Relaxed structures from a DFT study of Mg in place of Ga paired with O in place of N at the 180° domain wall on (10-10) in wurtzite GaN

They can include metastable forms and reference structures, such as a clean host or a free molecule. Learned potentials proposed many of the starting structures, and made any amorphous part.

The defect with the wall at one place (Ga107MgN107O), relaxed in r2SCAN+rVV10:
216
Lattice="10.3488 0 0 0 9.5308 0 0.0003 1.5883 24.8542" pbc="T T T"
N 2.862 2.295 0.972
Ga 4.841 2.295 0.982
N 8.036 2.295 0.972
Ga 10.015 2.294 0.98
N 2.862 5.472 0.972
Ga 4.841 5.472 0.981
N 8.036 5.472 0.972
Ga 10.015 5.473 0.98
N 2.862 8.649 0.973
Ga 4.841 8.649 0.982
N 8.036 8.649 0.972
Ga 10.015 8.649 0.981
Ga 7.408 3.884 1.85
N 0.294 0.707 1.865
Ga 2.235 0.706 1.851
N 5.468 0.706 1.868
Ga 7.409 0.706 1.851
N 0.294 3.884 1.862
Ga 2.235 3.884 1.85
N 5.468 3.884 1.867
N 0.294 7.06 1.865
Ga 2.235 7.061 1.851
N 5.468 7.061 1.868
Ga 7.409 7.061 1.851
N 2.87 0.706 3.695
Ga 4.816 0.706 3.704
N 8.045 0.706 3.695
Ga 9.991 0.707 3.701
N 2.871 3.884 3.693
Ga 4.816 3.884 3.703
N 8.044 3.884 3.694
Ga 9.99 3.884 3.696
N 2.87 7.061 3.695
Ga 4.816 7.061 3.704
N 8.045 7.061 3.695
Ga 9.991 7.06 3.701
N 0.284 2.298 4.604
Ga 2.234 2.296 4.608
N 5.458 2.295 4.613
Ga 7.407 2.295 4.607
N 0.284 5.469 4.604
Ga 2.234 5.471 4.608
N 5.458 5.472 4.613
Ga 7.407 5.472 4.607
N 0.284 8.649 4.608
Ga 2.234 8.649 4.609
N 5.458 8.649 4.614
Ga 7.409 8.649 4.609
N 2.87 2.296 6.444
Ga 4.817 2.295 6.447
N 8.044 2.296 6.445
Ga 9.995 2.3 6.438
N 2.87 5.471 6.444
Ga 4.817 5.472 6.448
N 8.044 5.471 6.445
Ga 9.995 5.467 6.438
N 2.869 8.649 6.446
Ga 4.817 8.649 6.449
N 8.045 8.649 6.448
Ga 9.998 8.649 6.445
N 0.28 0.717 7.342
N 0.28 7.05 7.342
Ga 2.228 0.708 7.359
N 5.458 0.706 7.366
Ga 7.407 0.709 7.354
N 0.281 3.883 7.359
Ga 2.23 3.883 7.36
N 5.456 3.883 7.365
Ga 7.404 3.883 7.358
Ga 2.228 7.059 7.36
N 5.458 7.061 7.366
Ga 7.407 7.058 7.354
N 2.87 0.71 9.194
Ga 4.809 0.713 9.198
N 8.044 0.706 9.205
Ga 10.01 0.7 9.188
N 2.867 3.884 9.197
Ga 4.814 3.883 9.199
N 8.045 3.884 9.193
Ga 9.999 3.884 9.199
N 2.87 7.057 9.194
Ga 4.809 7.054 9.198
N 8.044 7.061 9.205
Ga 10.01 7.067 9.188
N 0.286 8.649 10.037
Ga 7.367 8.649 10.033
N 0.278 2.295 10.112
Ga 2.224 2.294 10.108
N 5.454 2.295 10.116
Ga 7.397 2.301 10.097
N 0.278 5.471 10.112
Ga 2.224 5.473 10.108
N 5.454 5.471 10.116
Ga 7.397 5.466 10.098
Ga 2.202 8.649 10.097
N 5.449 8.649 10.121
N 2.878 2.294 11.945
N 8.054 2.29 11.93
N 2.878 5.473 11.945
N 8.055 5.477 11.93
N 2.86 8.649 11.945
O 7.966 8.649 11.939
Ga 4.809 2.297 11.958
Ga 10.01 2.293 11.969
Ga 4.809 5.47 11.958
Ga 10.01 5.473 11.969
Ga 4.793 8.649 11.964
Mg 10.005 8.649 11.957
N 0.265 3.883 12.843
Ga 2.242 3.884 12.831
N 5.451 3.883 12.839
Ga 7.428 3.883 12.827
Ga 2.211 7.056 12.836
N 5.452 7.065 12.838
Ga 2.211 10.242 12.836
N 5.452 10.233 12.838
N 0.26 7.002 12.89
Ga 7.405 7.007 12.852
N 0.26 10.296 12.89
Ga 7.405 10.291 12.852
Ga 0.34 3.884 14.785
N 2.322 3.883 14.775
Ga 5.516 3.884 14.784
N 7.499 3.883 14.768
Ga 0.344 7.046 14.794
N 2.333 7.063 14.786
Ga 5.505 7.063 14.791
N 7.498 7.066 14.77
N 2.333 10.235 14.786
Ga 5.505 10.234 14.791
N 7.498 10.231 14.77
Ga 0.344 10.251 14.794
Ga 2.946 2.295 15.657
N 4.893 2.296 15.671
Ga 8.13 2.298 15.659
N 10.063 2.304 15.694
Ga 2.946 5.472 15.657
N 4.892 5.47 15.671
Ga 8.13 5.469 15.659
N 10.064 5.463 15.694
Ga 2.946 8.649 15.662
N 4.893 8.649 15.677
Ga 8.138 8.649 15.662
N 10.071 8.649 15.682
Ga 0.369 2.298 17.52
N 2.315 2.296 17.505
Ga 5.541 2.295 17.511
N 7.486 2.294 17.498
Ga 0.369 5.468 17.52
N 2.315 5.47 17.505
Ga 5.541 5.471 17.511
N 7.486 5.473 17.498
Ga 0.37 8.649 17.514
N 2.315 8.649 17.509
Ga 5.543 8.649 17.514
N 7.489 8.649 17.498
Ga 2.95 3.883 18.418
N 4.901 3.883 18.42
Ga 8.125 3.883 18.415
N 10.073 3.883 18.432
Ga 2.949 7.06 18.417
N 4.901 7.06 18.42
Ga 8.127 7.06 18.415
N 10.075 7.06 18.425
Ga 2.949 10.238 18.417
N 4.901 10.238 18.42
Ga 8.127 10.238 18.415
N 10.075 10.238 18.425
Ga 0.363 3.883 20.264
N 2.313 3.883 20.256
Ga 5.537 3.883 20.258
N 7.486 3.883 20.251
Ga 0.363 7.06 20.26
N 2.313 7.06 20.255
Ga 5.537 7.06 20.258
N 7.487 7.06 20.251
Ga 0.363 10.237 20.26
N 2.313 10.238 20.255
Ga 5.537 10.238 20.257
N 7.487 10.237 20.251
Ga 2.954 2.295 21.163
N 4.9 2.295 21.171
Ga 8.129 2.295 21.161
N 10.074 2.294 21.174
Ga 2.954 5.472 21.163
N 4.901 5.472 21.171
Ga 8.129 5.472 21.161
N 10.074 5.473 21.174
Ga 2.954 8.649 21.162
N 4.901 8.649 21.17
Ga 8.129 8.649 21.161
N 10.075 8.649 21.173
Ga 0.362 2.294 23.016
N 2.303 2.295 23
Ga 5.536 2.295 23.015
N 7.477 2.295 22.998
Ga 0.362 5.472 23.016
N 2.303 5.472 23
Ga 5.536 5.472 23.015
N 7.477 5.472 22.998
Ga 0.362 8.649 23.015
N 2.303 8.649 22.999
Ga 5.536 8.649 23.014
N 7.477 8.649 22.997
Ga 2.93 3.883 23.885
N 4.91 3.883 23.894
Ga 8.104 3.883 23.883
N 10.083 3.883 23.893
Ga 2.93 7.061 23.884
N 4.91 7.061 23.894
Ga 8.104 7.06 23.883
N 10.083 7.061 23.893
Ga 2.93 10.237 23.885
N 4.91 10.237 23.894
Ga 8.104 10.237 23.884
N 10.083 10.237 23.894

The defect with the wall at one place (Ga107MgN107O), relaxed in r2SCAN+rVV10:
216
Lattice="10.3488 0 0 0 9.5308 0 0.0003 1.5883 24.8542" pbc="T T T"
N 2.862 2.295 0.972
Ga 4.841 2.295 0.981
N 8.036 2.295 0.972
Ga 10.015 2.294 0.98
N 2.862 5.472 0.972
Ga 4.841 5.472 0.981
N 8.036 5.472 0.972
Ga 10.015 5.473 0.98
N 2.862 8.649 0.972
Ga 4.841 8.649 0.982
N 8.036 8.649 0.972
Ga 10.015 8.649 0.981
Ga 2.235 3.884 1.85
N 0.294 0.707 1.865
Ga 2.235 0.706 1.851
N 5.469 0.706 1.868
Ga 7.409 0.706 1.852
N 0.295 3.884 1.862
N 5.468 3.884 1.867
Ga 7.409 3.883 1.851
N 0.294 7.06 1.865
Ga 2.235 7.061 1.851
N 5.469 7.06 1.868
Ga 7.409 7.061 1.852
N 2.871 0.706 3.695
Ga 4.816 0.706 3.704
N 8.045 0.706 3.696
Ga 9.992 0.707 3.701
N 2.871 3.884 3.693
Ga 4.816 3.883 3.703
N 8.044 3.884 3.695
Ga 9.991 3.884 3.696
N 2.871 7.061 3.695
Ga 4.816 7.061 3.704
N 8.045 7.061 3.696
Ga 9.992 7.06 3.702
N 0.285 2.298 4.604
Ga 2.235 2.296 4.608
N 5.459 2.295 4.613
Ga 7.408 2.295 4.609
N 0.285 5.469 4.604
Ga 2.235 5.471 4.608
N 5.459 5.472 4.613
Ga 7.408 5.472 4.609
N 0.284 8.649 4.608
Ga 2.234 8.649 4.61
N 5.459 8.649 4.615
Ga 7.41 8.649 4.61
N 2.871 2.296 6.444
Ga 4.818 2.295 6.447
N 8.044 2.296 6.447
Ga 9.995 2.3 6.438
N 2.871 5.471 6.444
Ga 4.818 5.472 6.447
N 8.044 5.471 6.447
Ga 9.995 5.467 6.438
N 2.87 8.649 6.447
Ga 4.817 8.649 6.449
N 8.046 8.649 6.449
Ga 9.999 8.649 6.445
N 0.281 0.717 7.342
N 0.281 7.05 7.342
Ga 2.229 0.708 7.361
N 5.46 0.706 7.366
Ga 7.408 0.709 7.358
N 0.282 3.883 7.359
Ga 2.232 3.883 7.361
N 5.457 3.883 7.364
Ga 7.406 3.883 7.361
Ga 2.229 7.059 7.361
N 5.46 7.061 7.366
Ga 7.408 7.058 7.358
N 2.871 0.71 9.195
Ga 4.809 0.713 9.196
N 8.045 0.706 9.208
Ga 10.01 0.699 9.186
N 2.868 3.884 9.196
Ga 4.814 3.883 9.197
N 8.045 3.883 9.197
Ga 9.999 3.883 9.198
N 2.871 7.057 9.195
Ga 4.809 7.054 9.196
N 8.045 7.061 9.207
Ga 10.01 7.067 9.186
N 0.288 8.649 10.035
Ga 7.374 8.649 10.047
N 0.279 2.296 10.111
Ga 2.228 2.295 10.114
N 5.457 2.296 10.115
Ga 7.403 2.3 10.108
N 0.279 5.471 10.111
Ga 2.228 5.473 10.114
N 5.457 5.471 10.115
Ga 7.403 5.467 10.108
Ga 2.205 8.649 10.104
N 5.452 8.649 10.121
N 2.872 2.297 11.948
Ga 4.81 2.3 11.948
N 8.044 2.285 11.942
N 2.872 5.47 11.948
Ga 4.81 5.467 11.948
N 8.045 5.481 11.942
N 2.853 8.649 11.95
O 7.952 8.649 11.949
Mg 10.01 8.649 11.95
Ga 10.012 2.291 11.962
Ga 10.012 5.476 11.962
Ga 4.793 8.649 11.953
N 0.277 3.884 12.869
Ga 2.22 3.884 12.859
N 5.459 3.884 12.868
Ga 7.404 3.883 12.857
N 0.288 7 12.91
Ga 7.37 7.006 12.891
Ga 2.201 7.053 12.866
N 5.45 7.065 12.866
Ga 2.201 10.245 12.866
N 5.45 10.233 12.866
N 0.288 10.298 12.91
Ga 7.37 10.292 12.891
N 2.876 3.883 14.699
Ga 4.816 3.883 14.713
N 8.056 3.884 14.69
Ga 10.003 3.884 14.714
N 2.879 7.059 14.704
Ga 4.81 7.061 14.721
N 8.055 7.069 14.687
Ga 10.011 7.051 14.712
N 2.879 10.238 14.704
Ga 4.81 10.237 14.722
N 8.054 10.229 14.687
Ga 10.011 10.247 14.712
N 0.264 2.303 15.619
Ga 2.243 2.295 15.588
N 5.452 2.295 15.59
Ga 7.431 2.297 15.585
N 0.264 5.464 15.619
Ga 2.243 5.472 15.588
N 5.452 5.472 15.59
Ga 7.431 5.47 15.585
N 0.266 8.649 15.604
Ga 2.245 8.649 15.585
N 5.45 8.649 15.594
Ga 7.427 8.649 15.589
N 2.324 2.296 17.532
Ga 5.517 2.295 17.535
N 7.499 2.294 17.524
N 2.324 5.471 17.532
Ga 5.517 5.472 17.535
N 7.499 5.473 17.524
Ga 0.342 8.649 17.541
N 2.323 8.649 17.53
Ga 5.516 8.649 17.538
N 7.498 8.649 17.526
Ga 0.343 2.298 17.551
Ga 0.343 5.468 17.551
Ga 2.951 3.883 18.409
N 4.893 3.883 18.422
Ga 8.126 3.883 18.407
N 10.064 3.883 18.439
Ga 2.949 7.061 18.407
N 4.892 7.06 18.423
Ga 8.127 7.06 18.408
N 10.065 7.061 18.431
Ga 2.949 10.237 18.407
N 4.892 10.238 18.423
Ga 8.127 10.237 18.407
N 10.065 10.237 18.43
Ga 0.367 3.883 20.271
N 2.314 3.883 20.254
Ga 5.54 3.883 20.263
N 7.487 3.883 20.25
Ga 0.367 7.061 20.267
N 2.314 7.061 20.253
Ga 5.54 7.06 20.263
N 7.487 7.06 20.251
Ga 0.367 10.237 20.267
N 2.314 10.237 20.253
Ga 5.54 10.238 20.262
N 7.487 10.237 20.25
Ga 2.954 2.295 21.16
N 4.9 2.295 21.17
Ga 8.128 2.295 21.159
N 10.074 2.294 21.175
Ga 2.954 5.472 21.16
N 4.9 5.472 21.17
Ga 8.128 5.472 21.159
N 10.074 5.473 21.175
Ga 2.954 8.649 21.16
N 4.901 8.649 21.17
Ga 8.128 8.649 21.159
N 10.074 8.649 21.173
Ga 0.363 2.294 23.017
N 2.304 2.295 22.999
Ga 5.537 2.295 23.015
N 7.477 2.295 22.998
Ga 0.363 5.472 23.018
N 2.304 5.472 22.999
Ga 5.537 5.472 23.015
N 7.477 5.472 22.998
Ga 0.363 8.649 23.017
N 2.304 8.649 22.999
Ga 5.537 8.649 23.015
N 7.477 8.649 22.997
Ga 2.93 3.883 23.884
N 4.91 3.883 23.893
Ga 8.104 3.883 23.883
N 10.084 3.883 23.893
Ga 2.93 7.061 23.884
N 4.91 7.06 23.893
Ga 8.104 7.06 23.883
N 10.083 7.061 23.894
Ga 2.93 10.237 23.884
N 4.91 10.237 23.893
Ga 8.104 10.237 23.884
N 10.084 10.237 23.894
